Relaxed structures from a DFT study of F at the coincidence interface of Ir(111) with Ti-terminated TiN(111)

They can include metastable forms and reference structures, such as a clean host or a free molecule. Learned potentials proposed many of the starting structures, and made any amorphous part.

A periodic cell (FIr96N39Ti52), relaxed in r2SCAN with the first 42 atoms held:
188
Lattice="10.8748 0 0 -5.4374 9.4178 0 5.4374 -3.1393 22.7769" pbc="T T T"
N 8.325 -2.415 18.509
N 11.258 -1.698 18.538
N 14.237 -1.001 18.509
N 6.295 -0.256 18.518
N 9.211 0.513 18.538
N 12.149 1.181 18.538
N 10.056 3.412 18.509
N 2.066 4.091 18.518
N 7.945 5.579 18.518
N -0.002 6.277 18.484
N 4.222 1.892 18.575
N 7.121 2.71 18.575
N 4.963 4.812 18.575
Ti 12.946 -2.128 19.702
Ti 5.066 -1.48 19.694
Ti 7.995 -0.733 19.702
Ti 10.873 -0.001 19.678
Ti 2.955 0.66 19.691
Ti 5.984 1.402 19.691
Ti 8.822 2.229 19.691
Ti 11.678 2.857 19.702
Ti 3.658 3.531 19.691
Ti 6.664 4.481 19.691
Ti 9.62 5.127 19.694
Ti 1.621 5.767 19.694
Ti 4.53 6.526 19.691
Ir 9.544 -0.803 21.832
Ir 12.232 -0.751 21.832
Ir 10.843 1.551 21.832
Ir -0.002 6.277 21.841
Ir 4.015 -0.765 21.875
Ir 6.721 -0.771 21.879
Ir 8.104 1.493 21.891
Ir 2.676 1.65 21.891
Ir 9.526 3.86 21.875
Ir 1.407 3.979 21.879
Ir 8.178 6.206 21.879
Ir 2.766 6.319 21.875
Ir 5.526 6.272 21.891
Ir 5.365 1.597 22.014
Ir 6.806 3.848 22.014
Ir 4.136 3.97 22.014
Ir -0.045 1.567 1.366
Ir 2.683 1.578 1.358
Ir 5.441 1.58 1.361
Ir 8.142 1.567 1.359
Ir -1.425 3.935 1.395
Ir 1.302 3.907 1.385
Ir 4.048 3.912 1.359
Ir 6.762 3.954 1.362
Ir 2.723 6.25 1.401
Ir -2.744 6.334 1.395
Ir -0.02 6.287 1.435
Ir 5.425 6.299 1.366
Ir 1.38 8.621 1.395
Ir 4.078 8.628 1.375
Ir -4.1 8.666 1.373
Ir -1.36 8.678 1.398
Ir 1.318 0.812 3.573
Ir 4.045 0.819 3.583
Ir 6.768 0.801 3.579
Ir 9.482 0.795 3.578
Ir -0.048 3.147 3.575
Ir 2.675 3.154 3.577
Ir 5.402 3.157 3.583
Ir 8.111 3.152 3.587
Ir -1.404 5.508 3.598
Ir 1.328 5.491 3.597
Ir 4.057 5.497 3.592
Ir 6.763 5.512 3.588
Ir 2.704 7.849 3.59
Ir -2.753 7.884 3.589
Ir -0.027 7.871 3.595
Ir 5.413 7.863 3.585
Ir 2.669 0.027 5.791
Ir 5.409 0.032 5.782
Ir 8.132 0.025 5.784
Ir 10.831 0.022 5.805
Ir 1.309 2.364 5.796
Ir 4.037 2.372 5.799
Ir 6.76 2.388 5.793
Ir 9.469 2.376 5.802
Ir -0.053 4.716 5.786
Ir 2.673 4.707 5.796
Ir 5.387 4.731 5.812
Ir 8.096 4.743 5.804
Ir -1.414 7.096 5.78
Ir 1.325 7.076 5.778
Ir 4.035 7.079 5.806
Ir 6.739 7.096 5.804
Ir -0.07 6.281 7.927
Ir 6.789 -0.775 7.957
Ir 9.479 -0.782 8.033
Ir 4.036 -0.719 7.961
Ir 12.184 -0.736 8.037
Ir 2.666 1.61 8.015
Ir 5.397 1.624 7.976
Ir 8.108 1.617 7.986
Ir 10.802 1.597 8.031
Ir 1.282 3.923 8.005
Ir 4.02 3.934 8.02
Ir 6.728 3.975 8.023
Ir 9.423 3.966 8.01
Ir 2.661 6.256 7.996
Ir 5.372 6.294 8.034
Ir 8.07 6.338 8
Ir -0.061 7.832 10.027
Ir 6.78 0.864 10.064
Ir 1.216 5.505 10.19
Ir -1.445 5.604 10.19
Ir 4.079 0.815 10.25
Ir 2.607 3.139 10.311
Ir -0.146 3.173 10.306
Ir 8.071 3.228 10.343
Ir 3.951 5.474 10.302
Ir 6.704 5.584 10.314
Ir 2.679 7.804 10.255
Ir 5.398 7.905 10.349
Ir -2.727 7.963 10.293
Ir 1.263 0.84 10.36
Ir 9.424 0.78 10.382
Ir 5.378 3.183 10.356
F 6.287 -0.236 12.048
Ti 4.836 -1.508 12.451
Ti 8.117 -0.72 12.546
Ti 10.924 -0.005 12.521
Ti 2.91 0.713 12.486
Ti 5.76 1.588 12.451
Ti 8.835 2.123 12.511
Ti 0.914 2.876 12.498
Ti 3.806 3.639 12.498
Ti 6.714 4.287 12.505
Ti 9.678 4.922 12.502
Ti 1.811 5.861 12.507
Ti 4.675 6.519 12.484
Ti 7.505 7.163 12.495
N 0.496 4.585 13.626
N -1.682 6.676 13.64
N 9.675 -1.223 13.693
N 12.561 -0.533 13.659
N 4.566 0.23 13.69
N 7.56 1 13.695
N 10.515 1.686 13.662
N 2.555 2.4 13.679
N 5.454 3.143 13.717
N 8.386 3.831 13.683
N 3.397 5.307 13.691
N 6.279 5.991 13.698
N 1.27 7.469 13.668
Ti 0.021 6.246 14.834
Ti 11.291 -1.712 14.878
Ti 3.332 -0.998 14.87
Ti 6.286 -0.252 14.859
Ti 9.245 0.494 14.896
Ti 12.163 1.192 14.874
Ti 4.192 1.922 14.877
Ti 7.14 2.656 14.883
Ti 10.073 3.364 14.866
Ti 2.116 4.091 14.856
Ti 5.032 4.806 14.869
Ti 7.966 5.53 14.854
Ti 2.965 6.985 14.89
N 12.973 -2.198 16.101
N 5.027 -1.463 16.075
N 7.955 -0.721 16.092
N 10.896 -0.01 16.108
N 2.947 0.701 16.1
N 5.869 1.443 16.107
N 8.803 2.178 16.106
N 11.738 2.887 16.095
N 3.776 3.606 16.12
N 6.695 4.335 16.121
N 9.636 5.06 16.085
N 1.682 5.788 16.084
N 4.606 6.508 16.117
Ti 6.69 -1.929 17.331
Ti 9.61 -1.201 17.325
Ti 12.551 -0.504 17.323
Ti 4.616 0.227 17.342
Ti 7.547 0.969 17.335
Ti 10.474 1.693 17.319
Ti 2.516 2.388 17.339
Ti 8.371 3.873 17.346
Ti 0.43 4.584 17.333
Ti 3.339 5.298 17.346
Ti 6.264 6.04 17.334
Ti 9.207 6.748 17.332
Ti 5.441 3.13 17.38

A periodic cell (FIr95N39Ti52), relaxed in r2SCAN with the first 42 atoms held:
187
Lattice="10.8748 0 0 -5.4374 9.4178 0 5.4374 -3.1393 22.7769" pbc="T T T"
N 8.325 -2.415 18.509
N 11.258 -1.698 18.538
N 14.237 -1.001 18.509
N 6.295 -0.256 18.518
N 9.211 0.513 18.538
N 12.149 1.181 18.538
N 10.056 3.412 18.509
N 2.066 4.091 18.518
N 7.945 5.579 18.518
N -0.002 6.277 18.484
N 4.222 1.892 18.575
N 7.121 2.71 18.575
N 4.963 4.812 18.575
Ti 12.946 -2.128 19.702
Ti 5.066 -1.48 19.694
Ti 7.995 -0.733 19.702
Ti 10.873 -0.001 19.678
Ti 2.955 0.66 19.691
Ti 5.984 1.402 19.691
Ti 8.822 2.229 19.691
Ti 11.678 2.857 19.702
Ti 3.658 3.531 19.691
Ti 6.664 4.481 19.691
Ti 9.62 5.127 19.694
Ti 1.621 5.767 19.694
Ti 4.53 6.526 19.691
Ir 9.544 -0.803 21.832
Ir 12.232 -0.751 21.832
Ir 10.843 1.551 21.832
Ir -0.002 6.277 21.841
Ir 4.015 -0.765 21.875
Ir 6.721 -0.771 21.879
Ir 8.104 1.493 21.891
Ir 2.676 1.65 21.891
Ir 9.526 3.86 21.875
Ir 1.407 3.979 21.879
Ir 8.178 6.206 21.879
Ir 2.766 6.319 21.875
Ir 5.526 6.272 21.891
Ir 5.365 1.597 22.014
Ir 6.806 3.848 22.014
Ir 4.136 3.97 22.014
Ir -0.028 1.591 1.379
Ir 2.7 1.6 1.364
Ir 5.458 1.6 1.364
Ir 8.158 1.588 1.368
Ir 1.318 3.928 1.401
Ir 4.063 3.932 1.368
Ir -1.408 3.955 1.41
Ir 6.778 3.974 1.37
Ir -0.005 6.307 1.444
Ir 2.738 6.273 1.407
Ir 5.441 6.322 1.373
Ir -2.727 6.354 1.405
Ir 1.396 8.642 1.399
Ir -4.082 8.69 1.378
Ir -1.343 8.699 1.402
Ir 4.094 8.653 1.379
Ir 1.349 0.845 3.587
Ir 6.795 0.834 3.595
Ir 9.507 0.829 3.592
Ir 4.076 0.852 3.592
Ir -0.025 3.183 3.6
Ir 2.709 3.186 3.602
Ir 5.431 3.187 3.592
Ir 8.134 3.183 3.601
Ir -1.372 5.547 3.619
Ir 1.359 5.53 3.607
Ir 4.084 5.53 3.594
Ir 6.788 5.545 3.604
Ir -2.723 7.93 3.604
Ir 0 7.909 3.604
Ir 2.731 7.887 3.598
Ir 5.442 7.9 3.586
Ir 2.712 0.083 5.82
Ir 5.444 0.078 5.81
Ir 8.169 0.073 5.807
Ir 10.872 0.072 5.819
Ir 1.353 2.415 5.826
Ir 4.071 2.416 5.826
Ir 6.793 2.426 5.821
Ir 9.513 2.425 5.82
Ir 2.71 4.75 5.816
Ir -0.009 4.769 5.81
Ir 5.422 4.768 5.819
Ir 8.135 4.787 5.808
Ir -1.376 7.148 5.796
Ir 1.363 7.13 5.792
Ir 4.075 7.124 5.805
Ir 6.783 7.143 5.802
Ir -0.038 6.396 7.943
Ir 4.09 -0.655 8.014
Ir 6.834 -0.687 7.994
Ir 9.525 -0.72 8.039
Ir 12.239 -0.682 8.037
Ir 5.442 1.674 8.042
Ir 8.151 1.668 8.035
Ir 6.777 4.018 8.028
Ir 9.471 4.043 8.007
Ir 2.719 6.306 7.991
Ir 5.437 6.35 8.006
Ir 8.124 6.396 8.009
Ir 2.716 1.682 8.073
Ir 10.863 1.664 8.062
Ir 1.333 3.978 8.07
Ir 4.066 3.983 8.055
Ir 1.255 5.648 10.097
Ir 4.065 5.597 10.204
Ir -1.374 5.683 10.203
Ir 0.036 7.972 10.173
Ir 2.753 -1.366 10.305
Ir 4.117 0.913 10.312
Ir 6.854 0.878 10.299
Ir -0.146 3.234 10.275
Ir 5.454 3.231 10.323
Ir 8.126 3.318 10.33
Ir 6.757 5.639 10.319
Ir 2.731 7.855 10.268
Ir 9.518 0.84 10.353
Ir 1.322 0.911 10.36
Ir 5.467 7.962 10.366
F 2.231 3.841 11.603
Ti 3.964 3.597 12.379
Ti 4.913 -1.499 12.511
Ti 7.909 -0.694 12.495
Ti 10.861 -0.06 12.52
Ti 2.878 0.653 12.496
Ti 5.803 1.432 12.496
Ti 8.773 2.096 12.481
Ti 0.809 2.751 12.492
Ti 6.715 4.283 12.5
Ti 9.653 4.887 12.49
Ti 1.794 5.815 12.466
Ti 4.652 6.501 12.481
Ti 7.511 7.15 12.486
N 9.587 -1.229 13.647
N 2.547 2.352 13.649
N 0.485 4.545 13.604
N 3.383 5.268 13.645
N 9.191 6.659 13.632
N 1.228 7.465 13.597
N 12.526 -0.561 13.656
N 4.584 0.194 13.656
N 7.503 0.961 13.686
N 10.451 1.639 13.668
N 5.448 3.097 13.699
N 8.367 3.804 13.686
N 6.269 5.981 13.684
Ti 6.265 -0.282 14.838
Ti 2.116 4.048 14.828
Ti 0.007 6.234 14.819
Ti 2.923 6.991 14.847
Ti 11.279 -1.733 14.87
Ti 3.332 -1.015 14.859
Ti 9.198 0.476 14.866
Ti 12.128 1.146 14.884
Ti 4.183 1.879 14.866
Ti 7.103 2.636 14.862
Ti 10.044 3.335 14.868
Ti 5.016 4.791 14.853
Ti 7.95 5.514 14.852
N 12.955 -2.208 16.092
N 5.017 -1.48 16.075
N 7.935 -0.741 16.088
N 10.866 -0.029 16.099
N 2.933 0.688 16.094
N 5.856 1.429 16.108
N 8.786 2.161 16.106
N 11.728 2.871 16.084
N 3.769 3.59 16.101
N 6.686 4.326 16.113
N 9.628 5.046 16.077
N 1.677 5.769 16.066
N 4.583 6.493 16.093
Ti 6.685 -1.939 17.327
Ti 9.605 -1.212 17.314
Ti 12.547 -0.511 17.316
Ti 4.612 0.222 17.339
Ti 7.539 0.963 17.328
Ti 10.471 1.684 17.317
Ti 2.508 2.386 17.326
Ti 8.366 3.866 17.341
Ti 0.428 4.577 17.323
Ti 3.331 5.296 17.333
Ti 6.253 6.03 17.333
Ti 9.201 6.74 17.327
Ti 5.434 3.131 17.375

A periodic cell (FIr95N39Ti52), relaxed in r2SCAN with the first 42 atoms held:
187
Lattice="10.8748 0 0 -5.4374 9.4178 0 5.4374 -3.1393 22.7769" pbc="T T T"
N 8.325 -2.415 18.509
N 11.258 -1.698 18.538
N 14.237 -1.001 18.509
N 6.295 -0.256 18.518
N 9.211 0.513 18.538
N 12.149 1.181 18.538
N 10.056 3.412 18.509
N 2.066 4.091 18.518
N 7.945 5.579 18.518
N -0.002 6.277 18.484
N 4.222 1.892 18.575
N 7.121 2.71 18.575
N 4.963 4.812 18.575
Ti 12.946 -2.128 19.702
Ti 5.066 -1.48 19.694
Ti 7.995 -0.733 19.702
Ti 10.873 -0.001 19.678
Ti 2.955 0.66 19.691
Ti 5.984 1.402 19.691
Ti 8.822 2.229 19.691
Ti 11.678 2.857 19.702
Ti 3.658 3.531 19.691
Ti 6.664 4.481 19.691
Ti 9.62 5.127 19.694
Ti 1.621 5.767 19.694
Ti 4.53 6.526 19.691
Ir 9.544 -0.803 21.832
Ir 12.232 -0.751 21.832
Ir 10.843 1.551 21.832
Ir -0.002 6.277 21.841
Ir 4.015 -0.765 21.875
Ir 6.721 -0.771 21.879
Ir 8.104 1.493 21.891
Ir 2.676 1.65 21.891
Ir 9.526 3.86 21.875
Ir 1.407 3.979 21.879
Ir 8.178 6.206 21.879
Ir 2.766 6.319 21.875
Ir 5.526 6.272 21.891
Ir 5.365 1.597 22.014
Ir 6.806 3.848 22.014
Ir 4.136 3.97 22.014
Ir -0.028 1.564 1.39
Ir 2.699 1.572 1.369
Ir 5.456 1.57 1.366
Ir 8.157 1.558 1.368
Ir -1.408 3.921 1.405
Ir 1.315 3.896 1.401
Ir 4.062 3.901 1.368
Ir 6.778 3.943 1.368
Ir 2.734 6.24 1.407
Ir -2.725 6.322 1.403
Ir -0.005 6.277 1.444
Ir 5.441 6.288 1.37
Ir 1.394 8.613 1.4
Ir 4.087 8.617 1.389
Ir -4.077 8.655 1.389
Ir -1.343 8.671 1.404
Ir 1.345 0.797 3.587
Ir 4.075 0.802 3.598
Ir 6.791 0.784 3.598
Ir 9.505 0.78 3.589
Ir -0.026 3.148 3.633
Ir 2.711 3.139 3.601
Ir 5.431 3.138 3.595
Ir 8.13 3.135 3.602
Ir -1.383 5.502 3.609
Ir 1.362 5.489 3.608
Ir 4.085 5.482 3.6
Ir 6.787 5.496 3.597
Ir 2.732 7.838 3.603
Ir 5.44 7.849 3.589
Ir -2.727 7.874 3.604
Ir 0 7.855 3.612
Ir 2.714 -0.002 5.814
Ir 5.446 -0.013 5.826
Ir 8.156 0 5.817
Ir 10.866 -0.003 5.815
Ir 1.347 2.338 5.818
Ir 4.077 2.347 5.819
Ir 6.788 2.361 5.819
Ir 9.501 2.35 5.818
Ir -0.014 4.7 5.771
Ir 2.694 4.701 5.827
Ir 5.42 4.705 5.819
Ir 8.146 4.732 5.827
Ir -1.385 7.087 5.801
Ir 1.372 7.078 5.8
Ir 4.068 7.06 5.814
Ir 6.781 7.071 5.816
F -0.009 5.747 7.805
Ir 4.097 -0.765 7.997
Ir 6.823 -0.782 8.007
Ir 9.515 -0.811 8.041
Ir 12.238 -0.768 8.041
Ir 2.724 1.563 8.042
Ir 5.451 1.561 8.041
Ir 8.14 1.589 8.04
Ir 10.839 1.554 8.042
Ir 1.402 3.815 8.038
Ir 4.077 3.887 8.04
Ir 6.754 3.934 8.042
Ir 9.404 3.87 8.03
Ir 2.76 6.239 8.01
Ir 5.41 6.26 8.045
Ir 8.075 6.304 8.019
Ir 1.243 5.481 10.128
Ir -1.334 5.561 10.144
Ir 0.028 7.723 10.075
Ir 4.14 0.753 10.315
Ir 6.841 0.751 10.324
Ir 2.677 3.071 10.345
Ir -0.087 3.154 10.271
Ir 8.11 3.187 10.332
Ir 4.015 5.432 10.322
Ir 6.752 5.543 10.331
Ir 2.709 7.767 10.268
Ir -2.671 7.892 10.269
Ir 9.501 0.743 10.36
Ir 1.32 0.785 10.355
Ir 5.425 3.129 10.358
Ir 5.449 7.859 10.355
Ti 4.903 -1.371 12.429
Ti 1.806 5.856 12.441
Ti 7.934 -0.668 12.499
Ti 10.875 -0.006 12.507
Ti 2.876 0.738 12.485
Ti 5.809 1.475 12.496
Ti 8.798 2.12 12.492
Ti 0.897 2.883 12.497
Ti 3.814 3.644 12.505
Ti 6.692 4.282 12.502
Ti 9.615 4.934 12.46
Ti 4.645 6.547 12.486
Ti 7.49 7.19 12.493
N 9.602 -1.191 13.648
N 12.538 -0.516 13.647
N 10.487 1.693 13.649
N 0.46 4.601 13.583
N -1.675 6.723 13.579
N 1.224 7.509 13.575
N 4.579 0.252 13.662
N 7.511 0.993 13.678
N 2.542 2.413 13.682
N 5.438 3.135 13.711
N 8.366 3.835 13.671
N 3.37 5.321 13.671
N 6.259 6.003 13.682
Ti 3.338 -0.98 14.844
Ti 6.264 -0.241 14.837
Ti 2.097 4.111 14.842
Ti 7.949 5.543 14.842
Ti 0.003 6.279 14.766
Ti 2.926 7.015 14.847
Ti 11.279 -1.699 14.869
Ti 9.204 0.496 14.87
Ti 12.141 1.196 14.869
Ti 4.187 1.923 14.864
Ti 7.113 2.662 14.864
Ti 10.052 3.375 14.853
Ti 5.013 4.825 14.866
N 12.96 -2.187 16.083
N 5.018 -1.458 16.063
N 7.939 -0.716 16.083
N 10.875 -0.003 16.094
N 2.934 0.707 16.098
N 5.858 1.447 16.11
N 8.793 2.183 16.099
N 11.724 2.897 16.085
N 3.764 3.616 16.111
N 6.69 4.347 16.111
N 9.628 5.073 16.065
N 1.666 5.799 16.065
N 4.584 6.519 16.099
Ti 6.683 -1.929 17.319
Ti 9.605 -1.201 17.316
Ti 12.548 -0.502 17.316
Ti 4.61 0.23 17.34
Ti 7.541 0.974 17.33
Ti 10.47 1.696 17.316
Ti 2.508 2.396 17.33
Ti 8.366 3.875 17.341
Ti 0.425 4.591 17.32
Ti 3.333 5.306 17.34
Ti 6.258 6.042 17.33
Ti 9.2 6.749 17.32
Ti 5.436 3.137 17.379

A slab (FIr96N39Ti52, net moment 7.3 μB), relaxed in r2SCAN with the first 42 atoms held:
188
Lattice="10.8748 0 0 -5.4374 9.4178 0 0 0 33.45" pbc="T T F"
N 9.21 0.513 12.511
N 1.273 1.18 12.511
N 4.221 1.892 12.548
N 7.12 2.71 12.548
N -0.82 3.412 12.482
N 2.065 4.091 12.491
N 4.962 4.812 12.548
N -2.931 5.579 12.491
N -0.003 6.277 12.458
N 2.887 7.002 12.482
N 5.82 7.72 12.511
N -2.076 8.417 12.482
N 0.857 9.162 12.491
Ti 2.953 0.66 13.664
Ti 5.983 1.402 13.664
Ti 8.821 2.228 13.664
Ti 0.802 2.857 13.676
Ti 3.657 3.531 13.664
Ti 6.663 4.481 13.664
Ti -1.256 5.127 13.667
Ti 1.619 5.767 13.667
Ti 4.529 6.525 13.664
Ti -3.367 7.29 13.676
Ti -0.372 7.937 13.667
Ti 2.556 8.684 13.676
Ti 5.435 9.417 13.651
Ir -0.034 1.551 15.805
Ir -1.351 3.859 15.848
Ir -0.003 6.277 15.814
Ir 2.764 6.319 15.848
Ir 4.106 8.614 15.805
Ir -4.081 8.667 15.805
Ir -1.423 8.653 15.848
Ir 8.103 1.493 15.865
Ir 2.675 1.649 15.865
Ir 1.406 3.979 15.853
Ir -2.698 6.206 15.853
Ir 5.525 6.271 15.865
Ir 1.283 8.647 15.853
Ir 5.364 1.596 15.988
Ir 6.804 3.847 15.988
Ir 4.135 3.97 15.988
F -0.003 6.277 5.267
Ti 2.931 0.711 6.509
Ti 5.852 1.434 6.51
Ti 8.786 2.184 6.509
Ti 0.839 2.874 6.512
Ti 3.75 3.628 6.511
Ti 6.7 4.351 6.51
Ti -1.266 5.061 6.489
Ti 1.681 5.792 6.489
Ti 4.583 6.519 6.509
Ti -3.372 7.25 6.512
Ti -0.425 7.979 6.489
Ti 2.522 8.708 6.512
Ti 5.434 9.417 6.498
N 4.596 0.252 7.624
N 7.526 0.974 7.618
N -0.421 1.688 7.618
N 2.514 2.408 7.618
N 5.434 3.138 7.609
N 8.353 3.855 7.624
N 0.416 4.587 7.594
N 3.354 5.307 7.624
N 6.262 6.031 7.618
N -1.677 6.759 7.594
N 1.251 7.485 7.594
N 4.18 8.21 7.618
N -3.768 8.934 7.619
Ti 9.2 0.487 8.822
Ti 1.256 1.203 8.822
Ti 4.186 1.927 8.828
Ti 7.107 2.661 8.827
Ti -0.846 3.385 8.82
Ti 2.089 4.104 8.817
Ti 5.011 4.825 8.827
Ti -2.931 5.552 8.817
Ti -0.003 6.277 8.806
Ti 2.923 6.993 8.82
Ti 5.848 7.724 8.821
Ti -2.085 8.453 8.82
Ti 0.833 9.176 8.817
N 2.93 0.715 10.068
N 5.858 1.453 10.076
N 8.784 2.18 10.067
N 0.84 2.895 10.06
N 3.763 3.613 10.076
N 6.682 4.348 10.076
N -1.258 5.071 10.053
N 1.669 5.793 10.053
N 4.589 6.518 10.067
N -3.353 7.238 10.06
N -0.42 7.967 10.053
N 2.504 8.698 10.06
N 5.434 9.416 10.066
Ti 4.613 0.234 11.318
Ti 7.542 0.976 11.312
Ti -0.407 1.696 11.296
Ti 2.508 2.393 11.312
Ti 8.36 3.878 11.318
Ti 0.423 4.586 11.308
Ti 3.33 5.301 11.318
Ti 6.252 6.044 11.312
Ti -1.68 6.753 11.308
Ti 1.249 7.492 11.307
Ti 4.166 8.218 11.297
Ti -3.768 8.917 11.297
Ti 5.434 3.138 11.353
Ir 1.344 0.803 18.115
Ir 9.502 0.763 18.115
Ir 0.006 3.152 18.119
Ir -1.343 5.479 18.135
Ir 1.357 5.517 18.135
Ir -2.714 7.833 18.119
Ir -0.025 7.837 18.136
Ir 2.699 7.848 18.119
Ir 5.457 7.848 18.115
Ir 4.033 0.782 18.155
Ir 6.756 0.759 18.152
Ir 5.434 3.138 18.193
Ir 8.176 3.102 18.156
Ir 2.713 3.184 18.151
Ir 4.094 5.53 18.155
Ir 6.833 5.472 18.151
Ir 8.152 0 20.343
Ir -1.349 2.341 20.345
Ir 1.36 2.354 20.343
Ir 0.008 4.705 20.344
Ir -1.369 7.055 20.344
Ir 1.354 7.072 20.345
Ir 4.08 7.079 20.345
Ir 6.795 7.06 20.343
Ir -2.737 9.412 20.345
Ir 5.435 9.416 20.333
Ir 6.797 2.344 20.364
Ir 4.067 2.356 20.364
Ir -2.708 4.693 20.354
Ir 2.723 4.726 20.354
Ir 5.443 4.714 20.364
Ir -0.021 9.413 20.354
Ir -0.001 1.566 22.577
Ir 2.713 1.565 22.578
Ir 5.435 1.566 22.578
Ir 8.158 1.566 22.578
Ir -1.359 3.921 22.57
Ir 1.357 3.922 22.57
Ir 4.074 3.924 22.578
Ir 6.797 3.923 22.578
Ir -2.721 6.278 22.57
Ir -0.002 6.277 22.564
Ir 2.717 6.28 22.571
Ir 5.435 6.282 22.578
Ir -4.083 8.632 22.577
Ir -1.365 8.63 22.571
Ir 1.358 8.632 22.57
Ir 4.077 8.634 22.577
Ir 1.357 0.782 24.786
Ir 4.075 0.782 24.783
Ir 6.795 0.782 24.783
Ir 9.515 0.783 24.787
Ir 0 3.138 24.782
Ir 2.716 3.139 24.782
Ir 5.436 3.138 24.784
Ir 8.157 3.137 24.783
Ir -1.359 5.491 24.779
Ir 1.357 5.494 24.779
Ir 4.076 5.495 24.783
Ir 6.796 5.493 24.782
Ir -2.721 7.845 24.782
Ir -0.004 7.846 24.779
Ir 2.715 7.848 24.783
Ir 5.435 7.848 24.787
Ir 8.154 0.001 26.956
Ir -1.359 2.353 26.955
Ir 1.361 2.352 26.956
Ir 4.077 2.352 26.954
Ir 6.796 2.353 26.954
Ir 0.001 4.707 26.952
Ir 2.719 4.708 26.953
Ir 5.436 4.707 26.954
Ir 8.156 4.706 26.953
Ir -1.361 7.06 26.952
Ir 1.358 7.063 26.952
Ir 4.076 7.063 26.955
Ir 6.794 7.06 26.956
Ir -2.72 9.415 26.956
Ir -0.003 9.416 26.953
Ir 5.436 9.416 26.958
